Relaxed point defects in Sc2Ti3O9 (C2/c)

Each is one defect in a periodic cell, named by the atoms that it adds and removes. Nearby atoms may have rearranged, and its site needn't be the most stable one. Unless it was free, the lattice is the bulk crystal's, which may come from another functional.

Ti in place of one O atom (O71Sc16Ti25, charge +5, atomic moments summing to 0.9 μB), loosely relaxed in r2SCAN:
112
Lattice="-6.7225 -2.5204 -7.0915 8.6938 -7.5611 0.16 -1.9713 -10.0815 6.9315" pbc="T T T"
Ti 1.969 -10.081 -6.84
O 1.517 -10.965 -5.201
O -3.433 -6.632 -4.801
O 0.523 -8.41 -4.29
Sc -6.073 -5.058 -4.349
Sc 2.595 -7.741 -4.155
Ti -2.598 -10.027 -4.132
O -4.379 -9.175 -4.089
Ti -2.587 -4.954 -4.131
O -4.364 -4.094 -4.138
O -0.837 -10.773 -3.726
O -0.815 -5.701 -3.712
Ti 0.915 -10.079 -3.392
O -5.852 -6.857 -3.37
Ti 0.946 -5.03 -3.442
O 2.818 -9.469 -3.196
O -2.294 -8.475 -3.081
Ti -4.08 -7.584 -3.062
O -2.33 -3.441 -2.983
Sc -0.64 -12.562 -2.755
Ti 4.537 -10.169 -2.83
O -7.224 -9.2 -2.833
Sc -0.623 -7.507 -2.714
O 1.481 -11.745 -2.625
O 1.53 -6.668 -2.641
O -3.186 -11.06 -2.356
O -3.29 -5.924 -2.351
O 5.393 -8.442 -2.193
O 0.502 -14.162 -1.791
O 0.483 -9.158 -1.749
O 0.581 -4.106 -1.736
O -4.465 -13.531 -1.38
O -4.378 -8.487 -1.378
O 4.123 -11.141 -1.236
O 4.231 -5.998 -1.115
Sc -7.086 -10.06 -0.964
O -0.538 -16.768 -0.877
O -0.43 -11.781 -0.808
Ti -3.512 -10.21 -0.753
Sc 1.633 -7.551 -0.768
O -0.482 -6.642 -0.844
O -0.464 -1.622 -0.817
Sc 1.564 -12.453 -0.745
Ti -3.337 -4.904 -0.727
Sc 1.657 -2.41 -0.73
Ti -3.663 -15.141 -0.631
O -5.353 -10.94 -0.622
O 3.323 -8.505 -0.442
Ti 5.143 -7.661 -0.42
Ti -0.149 -15.062 -0.32
O -1.851 -14.375 -0.305
O -1.831 -9.354 -0.264
O -1.721 -4.262 -0.278
O -6.832 -13.208 0.044
O 6.86 -6.872 -0.042
Ti 0.173 -5.015 -0.022
O 1.953 -15.719 0.065
Ti -0.071 -10.044 0.061
O 1.808 -10.75 0.242
O -3.38 -6.571 0.203
O 1.889 -5.743 0.225
O -3.283 -16.714 0.417
O -3.292 -11.695 0.379
Ti -4.839 -7.795 0.383
Ti -5.12 -12.496 0.47
O 5.403 -9.251 0.529
Ti 3.539 -10.033 0.644
Sc -1.612 -7.516 0.699
Ti 3.644 -4.998 0.671
O 0.515 -18.453 0.812
Sc -1.589 -17.678 0.757
Sc -1.633 -12.619 0.776
O 0.484 -8.402 0.809
O 0.579 -3.362 0.842
O 0.615 -13.535 0.88
Sc 7.157 -10.06 0.934
O -4.222 -14.179 1.118
O 4.417 -11.769 1.161
O -4.132 -9.203 1.194
O 4.486 -6.666 1.3
O -0.316 -15.971 1.728
O -0.555 -10.968 1.701
O -0.453 -5.928 1.701
Ti 1.506 -15.093 1.852
O 3.219 -14.19 2.055
O -5.471 -11.633 2.124
O 3.248 -9.169 2.268
O -1.481 -13.442 2.641
O -1.513 -8.4 2.592
Sc 0.648 -7.605 2.697
Sc 0.527 -12.422 2.762
O 7.229 -10.934 2.777
O 2.203 -16.566 2.903
Ti 4.153 -12.545 2.875
Ti -4.541 -10.134 2.937
O 2.342 -11.716 2.975
O 5.878 -13.291 3.283
O -2.853 -10.775 3.25
Ti -0.934 -5.06 3.338
O 0.939 -14.337 3.592
Ti -1.018 -9.968 3.552
O 0.845 -9.422 3.65
O 4.422 -11.013 3.926
O 4.334 -16.018 4.035
Ti 2.608 -10.172 4.048
Sc 6.064 -15.046 4.305
Sc -2.58 -12.569 4.253
O -0.52 -11.674 4.324
Ti 2.667 -15.119 4.351
O 3.521 -13.509 4.751
O -1.507 -9.115 5.163
O 1.36 -13.551 6.435

Ti in place of one Sc atom (O162Sc35Ti55, charge +1), loosely relaxed in r2SCAN:
252
Lattice="-10.6651 -7.5611 6.7715 10.6651 -7.5611 -6.7715 4.7511 -7.5611 14.023" pbc="T T T"
O 10.172 -8.471 -5.035
O 7.848 -8.229 -3.507
Ti 9.698 -7.574 -3.32
O 6.374 -10.987 -2.885
O 6.368 -5.949 -2.881
Ti 4.558 -10.136 -2.812
Ti 4.558 -5.099 -2.812
Sc 8.068 -10.046 -2.564
O 10.185 -9.221 -2.473
O 5.433 -8.481 -2.138
O 4.247 -10.999 -1.166
O 4.245 -5.96 -1.164
Sc 1.609 -7.527 -0.751
Sc 1.612 -12.562 -0.74
O 8.192 -9.203 -0.677
Sc 1.604 -2.484 -0.75
Sc 10.305 -10.054 -0.592
Ti 5.119 -12.656 -0.498
Ti 5.12 -7.613 -0.498
O 3.307 -13.507 -0.421
O 3.309 -8.461 -0.421
O 3.301 -3.428 -0.423
O 11.998 -10.986 -0.261
O 6.858 -11.917 -0.059
O 6.87 -6.867 -0.062
Ti 0.003 -15.116 -0.002
Ti 0.005 -10.08 0.005
O 1.841 -10.757 0.22
Ti 8.688 -7.568 0.159
O 1.836 -5.725 0.218
O 5.394 -9.169 0.58
Ti 3.58 -10.023 0.651
Ti 3.57 -4.991 0.655
O 0.512 -13.467 0.846
O 0.506 -8.426 0.838
O 0.504 -3.388 0.831
Sc 7.082 -10.118 0.91
O 9.195 -10.943 0.989
O 4.451 -11.678 1.322
O 4.456 -6.635 1.326
O -0.494 -5.957 1.738
O -0.477 -11.002 1.772
O 8.2 -13.52 1.891
O 8.209 -8.458 1.887
O 3.266 -14.2 2.3
O 3.266 -9.155 2.299
O 3.26 -4.12 2.299
O 11.952 -11.679 2.461
O -1.487 -8.448 2.648
O -1.494 -3.388 2.634
O -1.477 -13.458 2.659
Sc 0.637 -12.651 2.747
Sc 0.632 -7.601 2.725
Sc 0.628 -2.564 2.717
O 7.206 -10.945 2.792
Sc 9.319 -10.121 2.879
Ti 4.133 -12.542 2.963
O 2.324 -11.686 3.037
Ti 4.139 -7.498 2.969
O 2.323 -6.653 3.044
O -2.825 -5.734 3.249
O -2.811 -10.783 3.266
O 5.867 -13.284 3.412
O 5.876 -8.234 3.405
Ti -0.983 -10.084 3.475
Ti -0.988 -5.046 3.466
Ti 7.708 -12.604 3.626
O 0.859 -14.466 3.669
O 0.853 -9.407 3.691
O 0.851 -4.363 3.687
O 9.546 -11.923 3.844
O -4.286 -8.474 3.892
O 4.406 -16.028 4.047
O 4.413 -10.981 4.035
Ti -6.101 -7.617 3.957
O 4.408 -5.938 4.044
Ti 2.601 -15.182 4.116
Ti 2.606 -10.123 4.105
Ti 2.592 -5.095 4.119
O 13.099 -13.508 4.203
Sc -2.597 -12.588 4.228
Sc -2.595 -7.528 4.222
Ti 11.284 -12.66 4.285
O -0.482 -6.704 4.301
Sc 6.101 -15.087 4.373
O -0.451 -11.779 4.411
Sc 6.104 -10.038 4.37
O 8.213 -14.259 4.459
O 8.221 -9.214 4.456
O -5.237 -11.002 4.634
O -5.231 -5.964 4.632
O 3.422 -13.505 4.793
O 3.466 -8.469 4.795
O -1.428 -14.173 5.231
O -1.467 -9.186 5.212
O -1.481 -4.133 5.2
O 7.216 -11.693 5.357
O -6.419 -8.482 5.604
O 2.26 -16.027 5.764
O 2.312 -10.965 5.761
O 2.275 -5.963 5.766
O 10.972 -13.522 5.928
O -2.473 -11.756 6.1
O -2.472 -6.709 6.11
Ti -0.401 -12.564 6.209
Sc -0.356 -7.526 6.19
Sc 8.331 -15.096 6.342
O 6.203 -14.253 6.26
Ti -5.566 -10.14 6.272
Sc 8.336 -10.045 6.342
O 6.22 -9.213 6.258
Ti 3.141 -17.693 6.428
Ti 3.165 -12.599 6.423
Ti 3.147 -7.607 6.437
O 1.17 -13.417 6.486
O 1.327 -8.486 6.508
Ti 11.845 -15.178 6.599
O 10.029 -16.026 6.672
O 10.029 -10.991 6.676
O -3.803 -9.406 6.713
O 4.868 -16.942 6.875
O 4.879 -11.909 6.855
Ti -2.007 -10.079 6.922
O 4.881 -6.881 6.873
Ti -1.972 -5.041 6.932
O 13.58 -14.433 7.042
O -8.826 -8.245 6.991
Ti 6.707 -17.635 7.098
Ti 6.739 -12.607 7.089
O -0.129 -10.908 7.092
O -0.138 -15.814 7.156
O -0.133 -5.721 7.153
O 8.558 -13.29 7.31
O -5.274 -6.655 7.35
O -5.283 -11.69 7.354
Ti -7.09 -7.505 7.426
O 3.355 -14.196 7.458
O 3.412 -9.177 7.521
Ti 1.588 -15.09 7.594
Ti 1.628 -10.026 7.584
Ti 1.604 -4.982 7.588
O -1.412 -13.419 7.713
Sc -3.594 -12.627 7.681
Ti 10.302 -12.55 7.749
Sc -3.588 -7.591 7.686
Sc 5.075 -15.134 7.837
Sc 5.119 -10.106 7.842
O -1.441 -8.459 7.766
O 7.211 -15.978 7.918
O 7.225 -10.947 7.921
O -6.213 -9.161 8.095
O 2.474 -11.691 8.243
O 2.454 -16.7 8.26
O 2.472 -6.641 8.254
O 11.171 -14.204 8.42
O -2.456 -10.991 8.66
O 6.219 -18.548 8.824
O 6.215 -13.504 8.817
O 6.229 -8.466 8.823
O 1.286 -14.207 9.217
O 1.285 -9.17 9.22
O 9.987 -16.723 9.393
O 9.987 -11.685 9.394
O -3.442 -13.465 9.553
Sc -1.337 -12.629 9.638
O -3.457 -8.428 9.563
O 5.218 -15.983 9.721
O 5.227 -10.944 9.724
Ti -6.532 -10.027 9.736
Sc -1.343 -7.6 9.651
Sc 7.335 -15.153 9.8
Sc 7.348 -10.116 9.809
O -8.343 -9.182 9.811
Ti 2.152 -17.591 9.917
Ti 2.157 -12.548 9.899
Ti 2.16 -7.504 9.903
O 0.343 -16.739 9.988
O 0.35 -11.692 9.975
O 0.348 -6.658 9.979
Ti 10.851 -15.067 10.062
O 9.038 -14.22 10.136
O -4.792 -10.766 10.174
O 3.891 -18.322 10.342
O 3.893 -13.29 10.324
O 3.897 -8.242 10.336
Ti -2.949 -15.118 10.404
Ti -2.956 -10.082 10.403
Ti 5.734 -17.638 10.557
O -1.114 -14.432 10.608
Ti 5.732 -12.598 10.558
O -1.118 -9.399 10.621
O 7.57 -16.955 10.771
O 7.571 -11.921 10.771
O 2.427 -16.028 10.983
O 2.434 -10.991 10.971
Ti 0.615 -15.179 11.064
Sc -4.56 -12.563 11.143
Ti 0.62 -10.137 11.058
O -2.446 -11.738 11.226
Sc 4.125 -20.123 11.314
Sc 4.121 -15.083 11.308
Sc 4.124 -10.041 11.306
O 6.237 -19.293 11.392
O 6.235 -14.256 11.386
O 6.241 -9.217 11.387
O -7.207 -10.997 11.563
O 1.491 -18.562 11.725
O 1.488 -13.52 11.716
O 1.492 -8.484 11.721
O -3.445 -14.208 12.128
O -3.456 -9.174 12.129
O 5.24 -16.734 12.295
O 5.238 -11.696 12.289
O 0.302 -16.046 12.702
O 0.303 -11.003 12.697
O -4.454 -11.731 13.03
Sc -2.329 -12.555 13.117
O 4.247 -19.298 13.208
O 4.241 -14.261 13.196
O 4.245 -9.213 13.195
Ti 1.177 -17.703 13.377
O -0.64 -13.509 13.444
Ti 1.174 -12.66 13.368
O 2.915 -16.966 13.82
O 2.91 -11.921 13.804
Ti -3.937 -15.12 13.863
Ti 4.747 -12.605 14.023
O -2.104 -15.806 14.084
O -2.112 -10.753 14.084
O -7.25 -11.683 14.285
O 1.45 -19.261 14.449
O 1.448 -14.22 14.44
O 1.447 -9.175 14.446
Ti -0.367 -15.068 14.52
Ti -0.37 -10.026 14.518
Sc -5.559 -12.636 14.611
O -3.441 -13.462 14.693
Sc 3.148 -20.198 14.794
Sc 3.141 -15.16 14.779
Sc 3.14 -10.12 14.77
O 0.51 -16.725 15.195
O 0.502 -11.684 15.188
O -0.678 -14.205 16.165
O -5.437 -13.464 16.5
Sc -3.324 -12.634 16.582
Ti 0.195 -17.593 16.837
Ti 0.189 -12.546 16.833
O -1.617 -16.741 16.908
O -1.626 -11.697 16.909
Ti -4.929 -15.12 17.33
O -3.09 -14.44 17.544
O -5.42 -14.209 19.066

Sc in place of one Ti atom (O162Sc37Ti53, charge -1), loosely relaxed in r2SCAN:
252
Lattice="-10.6651 -7.5611 6.7715 10.6651 -7.5611 -6.7715 4.7511 -7.5611 14.023" pbc="T T T"
Ti 10.661 -7.563 -6.768
O 10.152 -8.468 -5.054
O 7.817 -8.249 -3.533
O 6.377 -10.982 -2.887
O 6.366 -5.944 -2.884
Ti 4.564 -10.132 -2.813
Ti 4.56 -5.095 -2.806
Sc 8.074 -10.035 -2.562
O 10.183 -9.198 -2.48
O 5.425 -8.478 -2.14
O 4.246 -10.994 -1.172
O 4.243 -5.962 -1.167
Sc 1.613 -12.569 -0.75
O 8.189 -9.215 -0.673
Sc 1.612 -7.525 -0.748
Sc 1.61 -2.479 -0.744
Sc 10.324 -10.033 -0.598
Ti 5.122 -12.647 -0.499
Ti 5.116 -7.614 -0.492
O 3.313 -13.501 -0.437
O 3.303 -8.468 -0.421
O 3.301 -3.419 -0.411
O 11.988 -11.027 -0.251
O 6.865 -11.915 -0.064
O 6.849 -6.873 -0.052
Ti 0.005 -5.039 -0.001
O 1.832 -10.769 0.223
Ti 8.693 -7.558 0.156
O 1.836 -5.725 0.219
O 5.389 -9.175 0.579
Ti 3.575 -10.03 0.656
Ti 3.579 -4.986 0.661
O 0.491 -13.459 0.821
O 0.502 -8.424 0.829
O 0.501 -3.383 0.828
Sc 7.084 -10.115 0.906
O 9.21 -10.942 0.984
O 4.453 -11.672 1.315
O 4.447 -6.648 1.325
O -0.518 -10.972 1.723
O -0.494 -5.947 1.729
O 8.211 -13.509 1.89
O 8.195 -8.469 1.891
O 3.289 -14.163 2.264
O 3.25 -9.157 2.291
O 3.296 -4.17 2.308
O 11.95 -11.691 2.477
O -1.549 -13.444 2.616
O -1.499 -8.415 2.63
O -1.501 -3.387 2.63
Sc 0.595 -12.589 2.693
Sc 0.625 -7.593 2.713
Sc 0.613 -2.547 2.714
O 7.214 -10.943 2.791
Sc 9.321 -10.114 2.871
Ti 4.145 -12.528 2.981
O 2.317 -11.696 3.05
Ti 4.13 -7.51 2.969
O 2.32 -6.665 3.048
O -2.823 -5.718 3.245
O -2.836 -10.746 3.251
O 5.889 -13.276 3.386
O 5.874 -8.244 3.409
Ti -0.983 -15.085 3.451
Ti -1.001 -10.067 3.469
Ti -0.98 -5.034 3.467
O 0.738 -14.365 3.63
Ti 7.719 -12.601 3.619
O 0.845 -9.396 3.678
O 0.856 -4.358 3.677
O 9.552 -11.914 3.843
O -4.293 -8.458 3.883
O 4.411 -10.94 4.012
Ti -6.102 -7.607 3.961
O 4.465 -16.091 4.065
Sc 2.587 -15.131 4.123
Ti 2.587 -10.134 4.118
O 4.405 -5.967 4.057
Ti 2.596 -5.099 4.125
O 13.099 -13.512 4.206
Sc -2.612 -12.552 4.211
Sc -2.6 -7.515 4.211
Ti 11.285 -12.659 4.28
O -0.497 -11.723 4.295
O -0.48 -6.695 4.294
Sc 6.103 -15.078 4.366
Sc 6.113 -10.042 4.373
O 8.222 -14.256 4.456
O 8.22 -9.215 4.457
O -5.24 -10.995 4.629
O -5.228 -5.952 4.624
O 3.567 -13.404 4.808
O 3.456 -8.48 4.792
O -1.505 -14.206 5.198
O -1.481 -9.167 5.196
O -1.467 -4.129 5.197
O 7.222 -11.692 5.357
O -6.419 -8.476 5.596
O 2.279 -10.996 5.763
O 2.273 -5.973 5.767
O 2.227 -16.142 5.889
O 10.967 -13.521 5.926
O -2.48 -11.735 6.101
O -2.474 -6.693 6.097
Sc -0.35 -12.585 6.167
Sc -0.358 -7.526 6.178
Sc 8.332 -15.084 6.343
O 6.22 -14.254 6.26
Ti -5.548 -10.129 6.282
Sc 8.337 -10.041 6.345
O 6.222 -9.214 6.26
Ti 3.132 -17.711 6.441
Ti 3.161 -12.651 6.435
Ti 3.147 -7.619 6.434
O 1.351 -13.551 6.453
O 1.332 -8.474 6.508
Ti 11.836 -15.177 6.595
O 10.023 -16.03 6.668
O 10.024 -10.987 6.67
O -3.803 -9.396 6.706
O 4.884 -16.975 6.894
O 4.896 -11.903 6.889
Ti -1.967 -10.088 6.931
O 4.887 -6.88 6.876
Ti -1.959 -5.037 6.93
O 13.572 -14.437 7.019
O -8.827 -8.23 6.986
Ti 6.713 -17.64 7.086
Ti 6.72 -12.596 7.092
O -0.129 -10.779 7.137
O -0.148 -15.804 7.169
O -0.135 -5.738 7.158
O 8.561 -13.283 7.311
O -5.272 -11.695 7.341
O -5.264 -6.649 7.332
Ti -7.079 -7.498 7.423
O 3.425 -14.221 7.508
O 3.417 -9.182 7.509
Ti 1.627 -15.108 7.558
Ti 1.604 -10.033 7.581
Ti 1.607 -4.999 7.604
Sc -3.581 -12.631 7.684
Ti 10.294 -12.546 7.748
Sc -3.575 -7.595 7.675
Sc 5.116 -15.162 7.839
O -1.461 -13.462 7.756
Sc 5.118 -10.104 7.844
O -1.46 -8.429 7.758
O 7.23 -15.988 7.923
O 7.236 -10.942 7.925
O -6.197 -9.15 8.082
O 2.489 -16.739 8.31
O 2.464 -11.687 8.255
O 2.472 -6.665 8.261
O 11.162 -14.201 8.412
O -2.452 -10.99 8.66
O 6.233 -18.555 8.828
O 6.233 -13.512 8.825
O 6.235 -8.466 8.826
O 1.305 -14.216 9.229
O 1.289 -9.168 9.229
O 9.976 -16.721 9.386
O 9.978 -11.678 9.39
O -3.459 -13.468 9.565
Sc -1.344 -12.64 9.645
O -3.456 -8.425 9.561
Sc -1.344 -7.608 9.648
O 5.234 -15.987 9.726
O 5.233 -10.944 9.726
Ti -6.555 -10.007 9.742
Sc 7.35 -15.159 9.811
Sc 7.35 -10.117 9.812
O -8.327 -9.269 9.763
Ti 2.16 -17.598 9.927
Ti 2.155 -12.563 9.891
Ti 2.158 -7.515 9.905
O 0.347 -16.741 9.989
O 0.349 -11.703 9.974
O 0.347 -6.66 9.979
Ti 10.856 -15.068 10.061
O 9.036 -14.212 10.136
O -4.777 -10.791 10.162
O 3.902 -13.286 10.337
O 3.901 -8.249 10.337
O 3.904 -18.329 10.353
Ti -2.953 -15.121 10.393
Ti -2.979 -10.091 10.394
Ti 5.738 -17.646 10.556
O -1.116 -14.439 10.611
Ti 5.737 -12.603 10.555
O -1.117 -9.407 10.613
Ti 5.738 -7.562 10.56
O 7.573 -16.96 10.778
O 7.572 -11.916 10.779
O 2.431 -16.033 11.004
Ti 0.626 -15.174 11.045
O 2.431 -10.992 10.973
Ti 0.618 -10.14 11.048
Sc -4.573 -12.567 11.142
O -2.445 -11.741 11.228
Sc 4.128 -20.134 11.302
Sc 4.126 -15.088 11.303
Sc 4.121 -10.052 11.303
O 6.247 -19.3 11.391
O 6.243 -14.257 11.39
O 6.245 -9.217 11.391
O -7.188 -11.035 11.579
O 1.489 -18.57 11.738
O 1.491 -13.519 11.725
O 1.487 -8.484 11.723
O -3.446 -14.215 12.13
O -3.449 -9.172 12.13
O 5.245 -16.732 12.29
O 5.244 -11.691 12.289
O 0.299 -16.036 12.698
O 0.303 -11.001 12.696
O -4.447 -11.741 13.031
Sc -2.33 -12.565 13.112
O 4.242 -19.293 13.183
O 4.246 -14.255 13.187
O 4.242 -9.217 13.186
Ti 1.169 -17.687 13.37
O -0.638 -13.505 13.44
Ti 1.177 -12.652 13.365
O 2.909 -16.953 13.802
O 2.913 -11.919 13.799
Ti -3.94 -15.118 13.86
Ti 4.747 -17.64 14.017
O -2.103 -15.802 14.084
O -2.105 -10.768 14.084
O -7.259 -11.72 14.316
O 1.437 -19.246 14.449
O 1.447 -14.212 14.442
O 1.442 -9.175 14.439
Ti -0.367 -15.063 14.515
Ti -0.373 -10.027 14.516
Sc -5.556 -12.635 14.611
O -3.433 -13.467 14.695
Sc 3.124 -20.196 14.756
Sc 3.139 -15.152 14.766
Sc 3.134 -10.116 14.767
O 0.5 -16.718 15.188
O 0.505 -11.679 15.187
O -0.681 -14.196 16.158
O -5.432 -13.468 16.494
Sc -3.314 -12.636 16.581
Ti 0.179 -17.582 16.833
Ti 0.191 -12.542 16.832
O -1.627 -16.727 16.905
O -1.622 -11.693 16.906
O -3.091 -14.437 17.546
O -5.422 -14.213 19.058
